Relaxed crystal structures

Ca3GeN3 (R-3), relaxed in r2SCAN:
{"group": "R-3", "cell": {"a": 9.176, "c": 9.289}, "sites": [["Ca", "18f", 0.047, 0.2783, 0.1755], ["Ge", "6c", 0, 0, 0.3695], ["N", "18f", 0.0426, 0.2143, 0.6951]]}

Ca3GeN3 (R-3), relaxed in r2SCANh:
{"group": "R-3", "cell": {"a": 9.165, "c": 9.274}, "sites": [["Ca", "18f", 0.047, 0.2785, 0.1754], ["Ge", "6c", 0, 0, 0.3695], ["N", "18f", 0.0426, 0.2138, 0.6951]]}

BeGeN2 (Pna21), relaxed in r2SCAN:
{"group": "Pna2_1", "cell": {"a": 5.144, "b": 5.906, "c": 4.838}, "sites": [["Be", "4a", 0.0803, 0.1251, 0], ["Ge", "4a", 0.09, 0.6246, -0.0002], ["N", "4a", 0.0739, 0.1171, 0.366], ["N", "4a", 0.0892, 0.6326, 0.3856]]}

Ba2GeN (Pnma), relaxed in r2SCAN:
{"group": "Pnma", "cell": {"a": 7.804, "b": 5.694, "c": 10.129}, "sites": [["Ba", "4c", 0.0269, 0.25, 0.2028], ["Ba", "4c", 0.1584, 0.25, 0.5751], ["Ge", "4c", 0.2343, 0.25, 0.9053], ["N", "4c", 0.3455, 0.25, 0.07]]}

Ba2GeN (P21/c), relaxed in r2SCAN:
{"group": "P2_1/c", "cell": {"a": 9.794, "b": 10.633, "c": 9.409, "beta": 90.82}, "sites": [["Ba", "4e", 0.1138, 0.1402, 0.059], ["Ba", "4e", 0.1304, 0.5984, 0.1053], ["Ba", "4e", 0.6305, 0.1491, 0.0438], ["Ba", "4e", 0.6306, 0.6102, 0.1186], ["Ge", "4e", 0.1282, 0.8798, 0.258], ["Ge", "4e", 0.6053, 0.8979, 0.2544], ["N", "4e", 0.1166, 0.038, 0.3389], ["N", "4e", 0.1291, 0.8818, 0.0635]]}
